Relaxed structures: I4/mmm In(001) on F-43m DyNiSb(110)

8 cells of In(001) on 3 of DyNiSb(110), with [100] along [001]; the film is strained by +0.9% and −4.8% in the plane and +4.4% along its normal. The learned potential PET-MAD placed the film on the substrate, for up to three pairs of terminations. DFT then relaxed up to 6 Å on each side of the interface, with the rest of the substrate held and the rest of the film rigid, and the same atoms of each slab alone.

The interface (Dy30In40Ni30Sb30), relaxed in r2SCAN+rVV10:
130
Lattice="0 6.2937 0 -13.3509 0 0 0 0 46.08" pbc="T T F"
Sb -11.126 0.064 6.832
Sb -6.675 0.064 6.832
Sb -2.225 0.064 6.832
Dy -11.129 3.194 6.891
Dy -6.678 3.194 6.891
Dy -2.228 3.194 6.891
Ni -8.904 1.507 7.084
Ni -4.454 1.507 7.084
Ni -0.004 1.507 7.084
Sb -8.903 3.159 9.123
Sb -4.452 3.159 9.123
Sb -0.002 3.159 9.123
Ni -11.126 4.696 9.141
Ni -6.676 4.696 9.141
Ni -2.225 4.696 9.141
Dy -8.9 6.29 9.146
Dy -4.45 6.29 9.146
Dy 0 6.29 9.146
Sb -11.126 0 11.377
Sb -6.675 0 11.377
Sb -2.225 0 11.377
Ni -8.901 1.573 11.377
Ni -4.45 1.573 11.377
Ni 0 1.573 11.377
Dy -11.126 3.147 11.377
Dy -6.675 3.147 11.377
Dy -2.225 3.147 11.377
Dy -8.901 0 13.602
Dy -4.45 0 13.602
Dy 0 0 13.602
Sb -8.901 3.147 13.602
Sb -4.45 3.147 13.602
Sb 0 3.147 13.602
Ni -11.126 4.72 13.602
Ni -6.675 4.72 13.602
Ni -2.225 4.72 13.602
Sb -11.126 0 15.827
Sb -6.675 0 15.827
Sb -2.225 0 15.827
Ni -8.901 1.573 15.827
Ni -4.45 1.573 15.827
Ni 0 1.573 15.827
Dy -11.126 3.147 15.827
Dy -6.675 3.147 15.827
Dy -2.225 3.147 15.827
Dy -8.901 0 18.052
Dy -4.45 0 18.052
Dy 0 0 18.052
Sb -8.901 3.147 18.052
Sb -4.45 3.147 18.052
Sb 0 3.147 18.052
Ni -11.126 4.72 18.052
Ni -6.675 4.72 18.052
Ni -2.225 4.72 18.052
Sb -11.126 0 20.277
Sb -6.675 0 20.277
Sb -2.225 0 20.277
Ni -8.901 1.573 20.277
Ni -4.45 1.573 20.277
Ni 0 1.573 20.277
Dy -11.126 3.147 20.277
Dy -6.675 3.147 20.277
Dy -2.225 3.147 20.277
Sb -8.877 3.144 22.499
Sb -4.471 3.143 22.499
Sb 0 3.13 22.487
Ni -11.129 4.719 22.502
Ni -6.674 4.721 22.476
Ni -2.22 4.719 22.503
Dy -8.92 6.286 22.488
Dy -4.428 6.286 22.489
Dy 0 6.279 22.525
Sb -6.675 0.113 24.618
Ni -13.349 1.538 24.741
Ni -8.899 1.561 24.697
Ni -4.448 1.56 24.699
Dy -11.102 3.136 24.67
Dy -2.245 3.137 24.674
Dy -6.672 3.273 24.811
Sb -11.107 6.289 24.791
Sb -2.24 6.29 24.796
Sb -13.347 3.287 26.757
Sb -8.936 3.091 26.856
Sb -4.406 3.087 26.86
Ni -11.098 4.693 26.975
Ni -2.246 4.698 26.984
Dy -8.717 6.186 26.952
Dy -4.638 6.179 26.953
Dy -13.342 0.14 27.102
Ni -6.67 3.792 28.007
In -11.39 2.775 28.998
In -1.922 2.826 29.03
In -11.059 5.992 29.272
In -2.29 6.047 29.259
In -8.153 1.822 29.598
In -5.127 1.8 29.611
In -8.184 4.989 29.86
In -5.133 4.951 29.867
In -13.347 6.231 31.265
In -13.339 3.077 31.788
In -10.057 3.125 31.809
In -3.287 3.133 31.841
In -10.137 0.011 32.118
In -3.185 0.014 32.117
In -6.656 0.141 32.128
In -6.683 3.238 32.169
In -11.672 1.688 34.432
In -8.334 1.688 34.432
In -4.997 1.688 34.432
In -1.659 1.688 34.432
In -11.672 4.834 34.432
In -8.334 4.834 34.432
In -4.997 4.834 34.432
In -1.659 4.834 34.432
In -13.341 0.106 36.851
In -10.004 0.106 36.851
In -6.666 0.106 36.851
In -3.328 0.106 36.851
In -13.341 3.252 36.851
In -10.004 3.252 36.851
In -6.666 3.252 36.851
In -3.328 3.252 36.851
In -11.672 1.684 39.281
In -8.335 1.684 39.281
In -4.997 1.684 39.281
In -1.659 1.684 39.281
In -11.672 4.831 39.281
In -8.335 4.831 39.281
In -4.997 4.831 39.281
In -1.659 4.831 39.281

The strained slab of I4/mmm In(001) alone (In40), relaxed in r2SCAN+rVV10:
40
Lattice="0 6.2937 0 -13.3509 0 0 0 0 23.04" pbc="T T F"
In -11.659 1.658 6.656
In -8.322 1.658 6.657
In -4.991 1.659 6.656
In -1.65 1.659 6.655
In -11.667 4.805 6.656
In -8.337 4.806 6.657
In -4.991 4.806 6.659
In -1.647 4.805 6.657
In -13.33 0.091 9.075
In -9.993 0.092 9.076
In -6.653 0.088 9.076
In -3.315 0.09 9.072
In -13.331 3.236 9.076
In -9.994 3.238 9.077
In -6.657 3.237 9.074
In -3.319 3.236 9.076
In -11.656 1.705 11.521
In -8.319 1.705 11.521
In -4.981 1.705 11.521
In -1.643 1.705 11.521
In -11.656 4.852 11.521
In -8.319 4.852 11.521
In -4.981 4.852 11.521
In -1.643 4.852 11.521
In -13.326 0.123 13.94
In -9.988 0.123 13.94
In -6.65 0.123 13.94
In -3.312 0.123 13.94
In -13.326 3.27 13.94
In -9.988 3.27 13.94
In -6.65 3.27 13.94
In -3.312 3.27 13.94
In -11.657 1.701 16.37
In -8.319 1.701 16.37
In -4.981 1.701 16.37
In -1.644 1.701 16.37
In -11.657 4.848 16.37
In -8.319 4.848 16.37
In -4.981 4.848 16.37
In -1.644 4.848 16.37
